Relaxed point defects in ZnBeSe2 (Pmc21)

Each is one defect in a periodic cell, named by the atoms that it adds and removes. Nearby atoms may have rearranged, and its site needn't be the most stable one. Unless it was free, the lattice is the bulk crystal's, which may come from another functional.

Zn in place of one Se atom (Be12Se23Zn13, charge +3, atomic moments summing to 0.5 μB), relaxed in r2SCAN+rVV10:
48
Lattice="3.7867 -6.6165 6.2688 3.7867 -6.6165 -6.2688 7.5735 6.6165 0" pbc="T T T"
Se 9.405 -0.959 -4.056
Se 5.656 -7.6 -4.019
Se 3.787 -4.572 -3.842
Se 7.548 -4.561 -3.826
Be 9.47 -5.567 -3.196
Be 5.668 -5.582 -3.116
Zn 11.33 -2.171 -3.133
Be 9.459 1.042 -3.093
Zn 7.893 -2.389 -2.988
Zn 3.495 -2.435 -2.931
Se 5.668 -5.617 -0.888
Se 9.467 -5.608 -0.879
Se 13.263 -5.63 -0.894
Se 5.698 1.003 -0.865
Se 9.473 0.999 -0.881
Se 11.394 -8.751 -0.703
Se 7.567 -8.723 -0.675
Se 7.579 -2.057 -0.668
Se 11.343 -2.099 -0.699
Se 7.58 4.522 -0.667
Se 3.787 -2.086 -0.632
Be 9.508 -7.731 -0.479
Be 5.625 -7.665 -0.082
Zn 7.59 -11.084 0.006
Be 13.264 -7.658 -0.027
Zn 7.533 -4.373 -0.048
Zn 11.408 -4.408 -0.002
Be 5.678 -1.052 -0.025
Be 1.876 -1.046 0.017
Be 9.498 -1.027 -0.004
Zn 3.776 2.162 0.025
Zn 3.778 -4.431 0.051
Zn 7.609 2.202 0.056
Zn 8.2 -6.969 1.569
Se 5.734 -7.567 2.211
Se 5.693 -1.002 2.224
Se 9.538 -0.951 2.229
Se 7.58 -4.543 2.433
Se 11.377 -4.529 2.431
Se 3.784 -4.509 2.474
Se 7.563 2.103 2.471
Zn 3.771 -2.181 3.085
Zn 7.639 -2.075 3.13
Be 9.463 1.084 3.149
Be 5.633 -5.522 3.191
Zn 11.314 -2.221 3.21
Be 9.509 -5.145 3.322
Se 5.692 -5.64 5.385

Zn in place of one Se atom (Be12Se23Zn13, charge -3, atomic moments summing to 0.5 μB), relaxed in r2SCAN+rVV10:
48
Lattice="3.7867 -6.6165 6.2688 3.7867 -6.6165 -6.2688 7.5735 6.6165 0" pbc="T T T"
Se 5.736 -7.695 -3.951
Zn 3.877 -5.008 -3.851
Se 9.406 -1.004 -3.939
Se 7.622 -4.571 -3.731
Be 9.526 -5.536 -3.059
Zn 7.482 -2.226 -3.079
Be 5.783 -5.709 -3.016
Zn 11.351 -2.141 -3.049
Be 9.397 1.027 -2.945
Zn 3.691 -4.16 -1.644
Se 7.584 -8.56 -0.781
Se 5.669 -5.563 -0.79
Se 9.503 -5.568 -0.809
Se 13.319 -5.589 -0.844
Se 5.679 1.034 -0.815
Se 9.431 0.958 -0.725
Se 11.37 -8.691 -0.585
Se 7.562 -2.089 -0.621
Se 11.364 -2.078 -0.607
Se 3.804 -1.953 -0.569
Se 7.599 4.551 -0.599
Be 5.676 -7.58 0.042
Be 9.454 -7.618 0.065
Be 13.273 -7.611 0.07
Zn 7.549 -4.418 0.101
Zn 11.44 -4.423 0.095
Be 9.453 -1.071 0.104
Be 1.958 -0.979 0.065
Be 5.652 -1.03 0.078
Zn 3.732 2.164 0.106
Zn 7.581 2.215 0.117
Zn 7.583 -10.764 0.288
Se 5.658 -7.552 2.266
Se 9.371 -7.632 2.302
Se 5.718 -0.965 2.335
Se 9.485 -1.019 2.343
Se 3.821 -4.605 2.352
Se 7.561 -4.506 2.535
Se 11.322 -4.542 2.534
Se 7.62 2.121 2.546
Zn 7.35 -9.293 2.576
Zn 3.816 -2.358 3.065
Be 9.423 -5.586 3.193
Be 5.622 -5.531 3.196
Zn 11.429 -2.203 3.223
Be 9.572 1.084 3.187
Zn 7.582 -2.187 3.255
Se 5.619 -5.549 5.42

Be in place of one Se atom (Be13Se23Zn12, charge +2), relaxed in r2SCAN+rVV10:
48
Lattice="3.7867 -6.6165 6.2688 3.7867 -6.6165 -6.2688 7.5735 6.6165 0" pbc="T T T"
Be 3.795 -6.228 -4.262
Se 5.628 -7.523 -4.063
Se 9.53 -0.909 -4.078
Se 7.677 -4.44 -3.886
Be 6.058 -5.608 -3.081
Be 9.514 -5.538 -3.135
Be 9.157 1.041 -3.108
Zn 11.357 -2.281 -3.038
Zn 7.49 -2.215 -3.012
Zn 3.791 -1.702 -3.032
Se 9.486 1.03 -0.961
Se 5.705 -5.596 -0.947
Se 9.455 -5.62 -0.912
Se 13.312 -5.557 -0.891
Se 5.692 1.013 -0.907
Se 11.358 -8.68 -0.713
Se 3.791 -2.066 -0.701
Se 11.358 -2.069 -0.666
Se 7.573 4.558 -0.697
Se 7.581 -2.057 -0.645
Se 7.567 -8.791 -0.543
Be 13.231 -7.614 -0.129
Be 1.892 -0.989 -0.112
Zn 3.775 2.213 -0.071
Be 5.693 -7.654 -0.038
Be 9.465 -7.662 -0.039
Zn 3.802 -4.4 -0.039
Zn 7.597 -4.4 0.034
Zn 11.368 -4.438 -0.037
Be 5.673 -1.012 0.004
Be 9.478 -1.009 -0.013
Zn 7.583 2.228 -0.023
Zn 7.565 -11.091 0.52
Se 5.629 -7.526 2.205
Se 9.547 -7.547 2.211
Se 9.442 -0.925 2.227
Se 5.617 -0.956 2.25
Se 3.761 -4.477 2.389
Se 11.296 -4.423 2.402
Se 7.606 2.098 2.412
Se 7.544 -4.493 2.452
Be 5.637 -5.483 3.13
Be 9.449 -5.494 3.131
Zn 7.554 -2.148 3.126
Be 9.483 1.099 3.141
Zn 11.324 -2.11 3.156
Zn 3.925 -2.288 3.322
Se 5.617 -5.554 5.378

Be in place of one Se atom (Be13Se23Zn12, charge +4), relaxed in r2SCAN+rVV10:
48
Lattice="3.7867 -6.6165 6.2688 3.7867 -6.6165 -6.2688 7.5735 6.6165 0" pbc="T T T"
Se 5.653 -7.553 -4.096
Se 9.506 -0.925 -4.104
Se 7.666 -4.448 -3.935
Be 9.508 -5.522 -3.222
Zn 7.596 -2.167 -3.164
Zn 11.363 -2.199 -3.2
Be 6.212 -5.759 -3.122
Zn 3.806 -1.637 -3.081
Be 8.951 0.856 -3.101
Be 11.346 -0.009 -1.236
Se 5.659 -5.596 -0.999
Se 9.408 -5.613 -0.986
Se 13.235 -5.616 -0.974
Se 5.728 1.018 -0.973
Se 9.478 1.03 -0.977
Se 7.534 -2.064 -0.757
Se 3.793 -1.979 -0.757
Se 7.6 -8.652 -0.734
Se 11.375 -8.663 -0.734
Se 11.35 -2.085 -0.73
Se 7.592 4.588 -0.731
Zn 7.595 -10.985 -0.549
Be 9.502 -7.643 -0.076
Be 13.257 -7.649 -0.093
Be 1.879 -0.995 -0.065
Zn 3.832 2.247 -0.101
Be 5.754 -7.702 -0.019
Zn 11.327 -4.628 -0.002
Zn 3.799 -4.191 0.022
Be 9.352 -1.077 0.008
Be 5.698 -0.983 -0.024
Zn 7.746 -4.285 0.087
Zn 7.406 2.349 0.051
Se 9.548 -7.547 2.15
Se 5.616 -7.563 2.162
Se 5.695 -0.937 2.184
Se 9.43 -0.949 2.186
Se 3.776 -4.469 2.392
Se 7.551 -4.484 2.431
Se 11.294 -4.409 2.375
Se 7.599 2.127 2.412
Be 5.668 -5.513 3.045
Be 9.46 1.081 3.04
Be 9.444 -5.502 3.064
Zn 3.82 -2.129 3.073
Zn 7.549 -2.15 3.129
Zn 11.306 -2.093 3.14
Se 5.741 -5.605 5.302

Be in place of one Se atom (Be13Se23Zn12, charge -2), relaxed in r2SCAN+rVV10:
48
Lattice="3.7867 -6.6165 6.2688 3.7867 -6.6165 -6.2688 7.5735 6.6165 0" pbc="T T T"
Se 5.609 -7.688 -4.012
Se 9.226 -1.109 -4.009
Se 7.514 -4.652 -3.858
Se 3.723 -4.54 -3.762
Zn 6.886 -2.386 -3.262
Be 5.575 -5.631 -3.177
Be 9.449 -5.541 -3.199
Be 9.434 0.966 -3.2
Zn 11.206 -2.19 -3.111
Zn 4.586 -1.321 -2.866
Se 9.46 -5.599 -1.008
Se 5.683 -5.673 -0.903
Se 13.259 -5.639 -0.874
Se 9.462 0.954 -0.914
Se 5.671 1.015 -0.823
Se 7.647 -8.721 -0.677
Se 7.579 -2.115 -0.694
Se 11.396 -2.112 -0.661
Se 7.592 4.52 -0.696
Se 3.806 -2.07 -0.646
Be 9.594 -7.612 -0.051
Be 5.763 -7.696 0.044
Be 13.235 -7.701 0.02
Zn 11.314 -4.469 0.028
Zn 3.79 -4.436 -0.046
Zn 7.59 -4.439 -0.008
Be 1.901 -1.058 0.012
Be 9.466 -1.091 -0.009
Zn 3.755 2.221 0.013
Zn 7.598 2.197 0.015
Zn 7.573 -11.041 0.12
Be 5.713 -1.066 0.058
Be 9.767 -7.277 1.955
Se 9.561 -0.996 2.233
Se 5.917 -7.663 2.287
Se 5.675 -0.987 2.27
Se 3.775 -4.548 2.416
Se 7.484 -4.457 2.428
Se 7.588 2.082 2.439
Se 11.244 -4.611 2.461
Be 5.659 -5.6 3.092
Zn 7.623 -2.159 3.087
Zn 11.516 -2.226 3.111
Be 9.479 1.04 3.143
Be 9.211 -5.609 3.186
Zn 3.766 -2.217 3.176
Se 5.656 -5.634 5.364
Se 7.625 -2.108 5.479

Be in place of one Se atom (Be13Se23Zn12, charge -4), loosely relaxed in r2SCAN+rVV10:
48
Lattice="3.7867 -6.6165 6.2688 3.7867 -6.6165 -6.2688 7.5735 6.6165 0" pbc="T T T"
Se 5.684 -7.588 -4.047
Se 9.373 -1.059 -4.021
Se 3.761 -4.544 -3.806
Se 7.549 -4.403 -3.796
Be 5.703 -5.514 -3.195
Be 9.404 -5.455 -3.21
Zn 4.334 -2.007 -3.185
Zn 6.875 -1.666 -3.168
Be 9.48 0.997 -3.221
Zn 11.315 -2.111 -3.136
Se 9.472 -5.627 -1.007
Se 5.712 -5.644 -0.914
Se 13.266 -5.629 -0.887
Se 9.475 0.954 -0.918
Se 7.566 -8.731 -0.763
Se 5.678 0.987 -0.81
Se 3.773 -2.124 -0.65
Se 7.567 -2.119 -0.652
Se 11.359 -2.112 -0.676
Se 7.579 4.534 -0.694
Be 5.693 -7.682 0.02
Be 9.491 -7.683 -0.014
Be 13.235 -7.686 0.023
Zn 3.804 -4.45 -0.008
Be 1.918 -1.063 -0.009
Be 9.425 -1.086 0.014
Zn 7.591 2.192 0.008
Zn 7.597 -11.024 0.054
Zn 7.642 -4.452 0.064
Zn 11.308 -4.485 0.056
Be 5.679 -1.081 0.052
Zn 3.788 2.248 0.08
Be 9.263 -7.292 1.927
Se 5.733 -7.644 2.237
Se 9.42 -0.994 2.248
Se 5.628 -0.914 2.259
Se 3.817 -4.578 2.433
Se 7.612 2.137 2.437
Se 7.662 -4.602 2.474
Se 11.375 -4.497 2.479
Be 5.761 -5.611 3.078
Zn 7.465 -2.284 3.076
Zn 3.766 -2.228 3.105
Zn 11.403 -2.156 3.095
Be 9.473 1.036 3.129
Be 9.598 -5.838 3.232
Se 5.703 -5.627 5.359
Se 7.598 -2.091 5.499

Be in place of one Se atom (Be13Se23Zn12, charge +3, atomic moments summing to 0.5 μB), loosely relaxed in r2SCAN+rVV10:
48
Lattice="3.7867 -6.6165 6.2688 3.7867 -6.6165 -6.2688 7.5735 6.6165 0" pbc="T T T"
Be 11.372 -0.057 -5.059
Se 5.648 -7.513 -4.056
Se 9.512 -0.853 -4.048
Se 7.672 -4.442 -3.861
Be 9.519 -5.524 -3.1
Be 6.178 -5.701 -2.99
Zn 7.458 -2.227 -2.988
Zn 11.355 -2.211 -2.997
Zn 3.818 -1.633 -3.007
Be 8.985 0.964 -2.97
Se 5.723 -5.613 -0.904
Se 9.465 -5.612 -0.884
Se 13.212 -5.571 -0.904
Se 5.713 1.027 -0.888
Se 9.447 1.06 -0.886
Se 11.32 -8.696 -0.705
Se 3.849 -2.081 -0.698
Se 7.568 -8.769 -0.573
Se 7.592 -2.047 -0.629
Se 11.345 -2.039 -0.633
Se 7.565 4.638 -0.599
Be 13.112 -7.607 -0.082
Be 2.012 -1.017 -0.082
Be 5.681 -7.667 -0.013
Be 9.463 -7.648 -0.019
Zn 3.814 -4.403 -0.04
Zn 7.612 -4.385 0.046
Zn 11.323 -4.375 0.022
Be 5.707 -0.997 0.032
Be 9.468 -0.993 0.024
Zn 3.823 2.227 -0.033
Zn 7.579 -11.109 0.087
Zn 7.554 2.253 0.076
Se 5.634 -7.558 2.223
Se 9.567 -7.515 2.221
Se 5.634 -0.938 2.268
Se 9.427 -0.914 2.254
Se 3.768 -4.497 2.396
Se 7.551 -4.482 2.456
Se 11.291 -4.366 2.464
Se 7.583 2.152 2.477
Be 5.657 -5.503 3.078
Zn 7.553 -2.152 3.132
Be 9.46 1.115 3.113
Be 9.445 -5.461 3.151
Zn 11.305 -2.043 3.211
Zn 3.944 -2.296 3.285
Se 5.717 -5.601 5.343

Be in place of one Se atom (Be13Se23Zn12, charge -3, atomic moments summing to 0.5 μB), loosely relaxed in r2SCAN+rVV10:
48
Lattice="3.7867 -6.6165 6.2688 3.7867 -6.6165 -6.2688 7.5735 6.6165 0" pbc="T T T"
Se 5.646 -7.634 -4.051
Se 9.296 -1.053 -4.012
Se 3.783 -4.636 -3.843
Se 7.535 -4.423 -3.79
Zn 4.402 -2.275 -3.287
Be 5.732 -5.577 -3.185
Be 9.396 -5.486 -3.212
Be 9.465 0.995 -3.2
Zn 11.251 -2.128 -3.134
Zn 6.831 -1.514 -2.998
Se 9.47 -5.612 -1.006
Se 5.703 -5.658 -0.904
Se 13.242 -5.631 -0.892
Se 9.468 0.975 -0.912
Se 7.553 -8.751 -0.772
Se 5.681 1.018 -0.814
Se 11.33 -8.694 -0.739
Se 3.785 -2.119 -0.695
Se 11.349 -2.099 -0.676
Se 7.556 4.541 -0.697
Se 7.554 -2.085 -0.637
Zn 7.599 -11.058 0.009
Be 5.703 -7.696 0.018
Be 13.196 -7.683 0.022
Be 9.411 -7.639 -0.014
Zn 11.305 -4.46 0.041
Zn 3.806 -4.43 -0.018
Zn 7.621 -4.441 0.019
Be 1.913 -1.085 -0.02
Be 9.436 -1.061 0.011
Zn 7.589 2.209 0.025
Be 5.658 -1.058 0.052
Zn 3.779 2.245 0.09
Be 9.213 -7.286 1.968
Se 5.844 -7.662 2.245
Se 9.467 -0.982 2.247
Se 5.637 -0.962 2.269
Se 3.848 -4.591 2.421
Se 7.683 -4.57 2.447
Se 7.602 2.125 2.448
Se 11.412 -4.451 2.47
Be 5.798 -5.622 3.088
Zn 3.741 -2.247 3.1
Zn 7.537 -2.244 3.106
Zn 11.461 -2.113 3.103
Be 9.487 1.05 3.127
Be 9.671 -5.708 3.204
Se 5.716 -5.645 5.358

Se in place of one Zn atom (Be24Se49Zn23, charge +2), relaxed in r2SCAN+rVV10:
96
Lattice="11.3602 -6.6165 0 11.3602 6.6165 0 0 -6.6165 12.5376" pbc="T T T"
Be 5.666 -1.049 0.017
Be 9.394 -1.022 0.022
Be 13.335 -1.021 0.025
Be 17.063 -1.047 0.016
Zn 7.569 2.185 0.027
Zn 11.364 2.164 0.033
Zn 15.159 2.185 0.027
Be 9.48 5.459 0.049
Zn 7.497 -4.36 0.072
Zn 15.244 -4.356 0.075
Be 13.248 5.459 0.051
Se 5.683 -0.988 2.246
Se 9.451 -0.975 2.238
Se 13.281 -0.975 2.242
Se 17.052 -0.986 2.244
Se 1.897 -1.005 2.259
Se 20.832 -1.004 2.256
Se 7.58 2.093 2.449
Se 15.151 2.092 2.448
Se 7.564 -4.517 2.47
Se 15.169 -4.515 2.473
Se 11.363 2.092 2.453
Se 11.365 -4.526 2.606
Be 5.704 1.048 3.143
Be 17.028 1.049 3.142
Be 9.47 1.071 3.138
Be 13.259 1.073 3.138
Be 9.394 -5.604 3.158
Be 13.336 -5.602 3.155
Zn 3.804 -2.202 3.164
Zn 7.568 -2.178 3.175
Zn 15.169 -2.174 3.179
Zn 18.927 -2.201 3.164
Zn 11.365 -2.083 3.172
Zn 11.362 4.413 3.18
Se 5.685 -5.639 5.374
Se 9.465 -5.637 5.38
Se 13.263 -5.635 5.377
Se 17.045 -5.639 5.375
Se 9.468 0.978 5.375
Se 13.261 0.979 5.374
Se 11.366 -8.72 5.599
Se 3.798 -2.105 5.583
Se 7.572 -2.095 5.593
Se 11.366 -2.097 5.589
Se 15.156 -2.097 5.594
Se 18.929 -2.103 5.584
Be 9.462 -7.693 6.247
Be 13.269 -7.691 6.248
Zn 3.793 -4.439 6.271
Zn 7.568 -4.428 6.289
Zn 11.363 -4.434 6.287
Zn 15.16 -4.43 6.289
Zn 18.936 -4.437 6.27
Be 5.682 -1.059 6.27
Be 9.462 -1.062 6.253
Be 13.268 -1.06 6.256
Be 17.045 -1.058 6.27
Zn 11.364 2.173 6.262
Se 5.682 -7.592 8.512
Se 9.453 -7.58 8.487
Se 13.274 -7.581 8.488
Se 17.049 -7.591 8.512
Se 9.472 -0.989 8.5
Se 13.253 -0.989 8.504
Se 11.363 -11.123 8.722
Se 3.788 -4.512 8.713
Se 7.579 -4.516 8.72
Se 11.364 -4.517 8.715
Se 15.15 -4.515 8.721
Se 18.94 -4.514 8.71
Zn 11.363 -8.768 9.316
Be 1.897 -5.55 9.303
Be 20.829 -5.553 9.304
Zn 7.574 -8.793 9.4
Zn 15.154 -8.791 9.398
Be 5.685 -5.549 9.383
Be 9.47 -5.547 9.389
Be 13.26 -5.546 9.389
Be 17.045 -5.549 9.384
Zn 7.573 -2.181 9.41
Zn 11.362 -2.187 9.415
Zn 15.154 -2.182 9.409
Se 2.017 -5.694 11.617
Se 20.713 -5.702 11.612
Se 5.673 -5.631 11.633
Se 9.464 -5.627 11.638
Se 13.266 -5.628 11.637
Se 17.059 -5.628 11.635
Se 7.556 -8.691 11.837
Se 15.174 -8.688 11.835
Se 11.366 -8.539 11.78
Se 7.58 -2.098 11.849
Se 15.148 -2.098 11.849
Se 11.365 -2.119 11.854
Se 11.365 -11.09 12.525

Se in place of one Be atom (Be23Se49Zn24, charge +2), relaxed in r2SCAN+rVV10:
96
Lattice="11.3602 -6.6165 0 11.3602 6.6165 0 0 -6.6165 12.5376" pbc="T T T"
Be 1.893 -1.059 0.006
Be 5.656 -1.061 0.008
Be 20.85 -1.064 0.007
Be 9.323 -1.025 0.026
Be 17.184 -1.026 0.028
Zn 7.577 2.188 0.024
Zn 18.927 2.191 0.02
Zn 11.325 -4.56 0.052
Zn 3.819 2.057 0.053
Zn 11.24 2.251 0.079
Zn 15.264 2.254 0.082
Se 1.892 -0.974 2.24
Se 5.682 -0.978 2.239
Se 9.453 -0.959 2.239
Se 17.057 -0.962 2.24
Se 20.826 -0.978 2.238
Se 7.573 -4.516 2.444
Se 7.573 2.1 2.445
Se 11.36 -4.533 2.46
Se 15.147 -4.532 2.459
Se 13.254 -0.969 2.495
Se 11.349 2.128 2.476
Se 15.16 2.129 2.48
Be 9.451 -5.561 3.136
Be 5.695 1.056 3.136
Be 13.254 -5.565 3.152
Zn 7.566 -2.186 3.153
Zn 11.234 -2.244 3.199
Zn 15.273 -2.242 3.199
Zn 18.946 -2.187 3.153
Zn 3.786 -2.138 3.176
Be 9.453 1.076 3.152
Be 17.055 1.074 3.154
Be 13.254 1.193 3.175
Zn 11.359 4.477 3.176
Se 5.687 -5.635 5.378
Se 9.464 -5.628 5.367
Se 13.256 -5.641 5.384
Se 17.043 -5.628 5.367
Se 9.457 0.984 5.376
Se 13.255 0.991 5.385
Se 11.358 -8.705 5.6
Se 3.787 -2.087 5.6
Se 7.571 -2.097 5.577
Se 11.352 -2.102 5.602
Se 15.153 -2.099 5.6
Se 18.937 -2.097 5.575
Be 9.455 -7.667 6.249
Be 5.69 -1.05 6.249
Be 13.252 -7.681 6.271
Zn 3.801 -4.428 6.275
Zn 7.576 -4.427 6.288
Zn 11.359 -4.447 6.277
Zn 15.15 -4.445 6.276
Zn 18.929 -4.425 6.287
Be 9.45 -1.055 6.262
Be 13.252 -1.062 6.26
Be 17.057 -1.058 6.263
Zn 11.343 2.188 6.271
Se 5.677 -7.597 8.498
Se 9.443 -7.576 8.488
Se 13.254 -7.619 8.545
Se 17.062 -7.576 8.489
Se 9.468 -0.984 8.497
Se 13.253 -0.975 8.496
Se 11.354 -11.156 8.7
Se 3.79 -4.541 8.705
Se 7.573 -4.514 8.717
Se 11.354 -4.516 8.715
Se 15.152 -4.515 8.714
Se 18.936 -4.512 8.716
Zn 11.312 -8.822 9.3
Zn 15.195 -8.823 9.3
Be 13.254 -5.543 9.29
Zn 7.566 -8.795 9.403
Be 1.891 -5.552 9.382
Be 5.69 -5.561 9.384
Be 20.817 -5.564 9.381
Be 9.458 -5.547 9.389
Be 17.049 -5.545 9.387
Zn 7.578 -2.18 9.403
Zn 11.362 -2.173 9.401
Zn 15.144 -2.172 9.401
Se 5.717 -5.659 11.63
Se 20.79 -5.662 11.627
Se 1.891 -5.63 11.632
Se 9.462 -5.64 11.637
Se 17.037 -5.643 11.635
Se 13.255 -5.402 11.596
Se 11.036 -8.869 11.754
Se 15.468 -8.869 11.754
Se 7.519 -8.715 11.834
Se 7.626 -2.105 11.838
Se 11.372 -2.082 11.839
Se 15.135 -2.08 11.839
Se 13.255 -7.715 12.521

One interstitial Zn atom (Be24Se48Zn25, charge +2), relaxed in r2SCAN+rVV10:
97
Lattice="11.3602 -6.6165 0 11.3602 6.6165 0 0 -6.6165 12.5376" pbc="T T T"
Zn 11.364 -4.433 0.02
Be 1.889 -1.063 0.003
Be 13.243 -1.065 0.005
Be 17.027 -1.064 0.001
Zn 3.787 2.158 0.03
Zn 7.569 2.157 0.024
Zn 11.353 2.162 0.027
Zn 15.13 2.181 0.019
Zn 18.933 2.175 0.015
Se 1.88 -0.979 2.237
Se 5.663 -0.988 2.235
Se 9.465 -0.985 2.233
Se 13.251 -0.982 2.239
Se 17.022 -0.975 2.233
Se 20.832 -0.977 2.231
Se 7.567 -4.526 2.448
Se 11.361 -4.527 2.445
Se 15.128 2.084 2.445
Se 15.151 -4.529 2.464
Se 7.567 2.091 2.462
Se 11.342 2.089 2.46
Be 9.469 -5.552 3.119
Be 13.251 -5.558 3.129
Zn 3.76 -2.2 3.107
Zn 7.566 -2.189 3.08
Zn 11.363 -2.194 3.107
Zn 15.14 -2.188 3.144
Zn 18.927 -2.172 3.092
Be 5.683 1.051 3.1
Be 9.45 1.053 3.099
Be 13.238 1.055 3.129
Be 17.024 1.067 3.119
Zn 11.356 4.429 3.145
Se 5.666 -5.621 5.366
Se 9.467 -5.622 5.366
Se 13.264 -5.647 5.375
Se 17.026 -5.637 5.398
Se 9.467 0.977 5.394
Se 13.227 0.968 5.376
Se 3.721 -2.137 5.549
Se 18.926 -1.994 5.534
Se 11.344 -8.719 5.578
Se 7.565 -2.124 5.57
Se 11.408 -2.137 5.55
Se 15.147 -2.101 5.577
Zn 18.932 -4.247 6.18
Be 5.539 -1.137 6.208
Be 9.589 -1.137 6.207
Be 9.486 -7.653 6.26
Be 13.225 -7.682 6.262
Zn 3.764 -4.463 6.283
Zn 7.567 -4.487 6.316
Zn 11.368 -4.463 6.282
Zn 15.105 -4.413 6.319
Be 13.264 -1.067 6.264
Be 17.004 -1.036 6.261
Zn 11.383 2.201 6.32
Zn 7.558 -0.009 7.215
Se 5.65 -7.604 8.498
Se 9.486 -7.599 8.497
Se 13.241 -7.6 8.502
Se 17.002 -7.628 8.527
Se 9.488 -1.013 8.521
Se 13.243 -0.988 8.503
Se 11.365 -11.142 8.735
Se 3.776 -4.558 8.712
Se 7.567 -4.55 8.73
Se 11.355 -4.555 8.708
Se 15.125 -4.521 8.735
Se 18.926 -4.518 8.711
Zn 11.358 -8.808 9.439
Zn 7.569 -8.681 9.438
Be 1.885 -5.577 9.425
Be 5.668 -5.573 9.416
Be 9.467 -5.569 9.419
Be 13.244 -5.571 9.425
Be 16.976 -5.541 9.448
Be 20.873 -5.544 9.446
Zn 15.135 -2.188 9.442
Zn 15.008 -8.894 9.478
Zn 7.566 -2.26 9.491
Zn 11.478 -2.278 9.477
Se 5.676 -5.646 11.643
Se 9.46 -5.645 11.647
Se 20.829 -5.639 11.65
Se 1.889 -5.643 11.652
Se 13.245 -5.645 11.651
Se 17.031 -5.639 11.653
Se 7.566 -8.725 11.846
Se 11.356 -8.718 11.858
Se 15.14 -8.731 11.873
Se 7.565 -2.109 11.885
Se 11.352 -2.11 11.87
Se 15.137 -2.102 11.861
Be 5.667 -7.685 12.528
Be 9.465 -7.686 12.526
Be 20.825 -7.68 12.536

One Be vacancy (Be23Se48Zn24, charge -2), relaxed in r2SCAN+rVV10:
95
Lattice="11.3602 -6.6165 0 11.3602 6.6165 0 0 -6.6165 12.5376" pbc="T T T"
Zn 7.573 2.169 -0.001
Zn 18.924 2.169 -0.001
Se 1.888 -0.983 2.242
Se 5.663 -0.983 2.242
Se 9.46 -0.996 2.229
Se 13.246 -0.965 2.195
Se 17.035 -0.996 2.229
Se 20.833 -0.983 2.242
Se 7.569 -4.521 2.443
Se 7.566 2.095 2.443
Se 11.362 2.08 2.435
Se 15.132 2.079 2.434
Se 11.355 -4.505 2.45
Se 15.138 -4.504 2.451
Be 9.477 -5.545 3.116
Be 13.247 -5.545 3.12
Zn 3.778 -2.215 3.143
Zn 7.574 -2.176 3.137
Zn 18.923 -2.176 3.136
Zn 11.427 -2.132 3.137
Zn 15.066 -2.129 3.138
Be 9.468 1.049 3.103
Be 13.246 0.975 3.145
Be 17.026 1.049 3.102
Be 5.657 1.072 3.116
Zn 11.36 4.403 3.145
Se 5.672 -5.636 5.362
Se 9.463 -5.634 5.364
Se 13.25 -5.633 5.376
Se 17.036 -5.635 5.364
Se 9.467 0.981 5.362
Se 13.25 0.989 5.399
Se 11.355 -8.714 5.584
Se 3.781 -2.097 5.582
Se 7.57 -2.097 5.578
Se 11.352 -2.095 5.593
Se 15.143 -2.094 5.593
Se 18.926 -2.098 5.578
Be 9.459 -7.676 6.265
Be 13.248 -7.674 6.299
Zn 3.784 -4.431 6.299
Zn 7.568 -4.439 6.281
Zn 11.355 -4.427 6.287
Zn 15.147 -4.426 6.287
Zn 18.934 -4.439 6.28
Be 5.676 -1.06 6.264
Be 9.469 -1.062 6.267
Be 13.247 -1.057 6.281
Be 17.027 -1.062 6.267
Zn 11.358 2.185 6.299
Se 5.671 -7.595 8.507
Se 9.465 -7.597 8.495
Se 13.249 -7.596 8.522
Se 17.032 -7.597 8.495
Se 9.469 -0.98 8.507
Se 13.25 -0.979 8.525
Se 11.357 -11.129 8.724
Se 3.778 -4.514 8.724
Se 7.56 -4.52 8.714
Se 11.342 -4.519 8.709
Se 15.153 -4.52 8.709
Se 18.937 -4.519 8.714
Zn 7.574 -8.793 9.42
Be 5.663 -5.554 9.41
Be 9.457 -5.56 9.408
Be 17.039 -5.56 9.408
Be 20.833 -5.555 9.409
Be 1.887 -5.549 9.429
Zn 7.566 -2.176 9.419
Zn 11.358 -2.195 9.434
Zn 15.143 -2.195 9.434
Zn 11.349 -8.787 9.507
Zn 15.15 -8.788 9.507
Be 13.247 -5.527 9.459
Se 5.671 -5.654 11.645
Se 13.247 -5.695 11.616
Se 20.822 -5.654 11.644
Se 9.46 -5.647 11.639
Se 17.034 -5.647 11.64
Se 1.884 -5.605 11.667
Se 7.522 -8.727 11.849
Se 7.613 -2.11 11.849
Se 11.308 -8.689 11.873
Se 15.187 -8.692 11.872
Se 11.361 -2.101 11.863
Se 15.133 -2.1 11.862
Zn 11.321 -10.967 12.528
Zn 15.166 -10.971 12.53
Be 1.886 -7.659 12.525
Be 5.653 -7.689 12.528
Be 9.46 -7.734 12.492
Be 17.034 -7.735 12.493
Be 20.841 -7.688 12.529
Zn 11.429 -4.484 12.505
Zn 15.064 -4.483 12.503
